Relaxed structures from a DFT study of the aqueous cleavage of the Si-Cl bond of SiCl(OH)2-Cl by HF; 3 further explicit waters

They can include metastable forms and fragments. Learned potentials proposed many of the starting structures.

The reactants' complex (2 Cl, 1 F, 9 H, 5 O and 1 Si atoms, singlet), relaxed in B3LYP-D4 in a continuum of water:
18
pbc="F F F"
O 0.255 0.323 -2.321
Si -1.231 0.299 -1.703
O -1.336 0.634 -0.122
Cl -2.296 1.74 -2.706
Cl -2.124 -1.535 -2.054
F 2.077 -1.043 -1.116
O -0.871 -1.323 1.636
O 1.698 -0.51 1.143
O 0.858 2.023 1.081
H 0.982 -0.217 -1.892
H -1.238 -0.099 0.549
H 1.909 -0.803 -0.023
H -1.163 -2.209 1.362
H -1.216 -1.202 2.535
H 1.501 0.473 1.154
H 0.836 -0.925 1.396
H 1.329 2.599 0.458
H 0.029 1.775 0.622

The products' complex (2 Cl, 1 F, 9 H, 5 O and 1 Si atoms, singlet), relaxed in B3LYP-D4 in a continuum of water:
18
pbc="F F F"
O 2.213 0.976 -0.099
Si 1.197 1.97 -0.855
O 0.041 2.642 0.041
Cl 0.386 1.052 -2.515
Cl -1.487 0.825 1.95
F 2.085 3.174 -1.423
O -0.227 -2.182 -0.636
O -2.314 -0.843 -0.541
O 0.963 -0.962 1.283
H 1.852 0.223 0.439
H -0.495 2.084 0.671
H 0.212 -0.461 1.694
H 0.313 -1.796 0.146
H -0.423 -3.115 -0.435
H -2.413 -0.257 -1.309
H -2.153 -0.245 0.234
H 1.398 -1.452 2
H -1.149 -1.633 -0.645

An intermediate (2 Cl, 1 F, 9 H, 5 O and 1 Si atoms, singlet), relaxed in B3LYP-D4 in a continuum of water:
18
pbc="F F F"
O 0.076 -0.717 -1.872
Si -0.203 0.9 -1.645
O -1.198 1.494 -0.461
Cl -2.278 0.535 -2.945
Cl 0.448 2.224 -3.133
F 1.149 1.084 -0.711
O -0.533 1.076 2.146
O 1.24 -0.69 2.205
O 1.132 -2.165 0.184
H -0.601 -1.172 -2.399
H -2.142 1.493 -0.687
H 2.105 -0.243 2.199
H -1.328 0.794 2.627
H -0.825 1.245 1.215
H 1.183 -1.302 1.347
H 0.488 0.051 2.172
H 0.739 -1.681 -0.585
H 0.549 -2.925 0.342
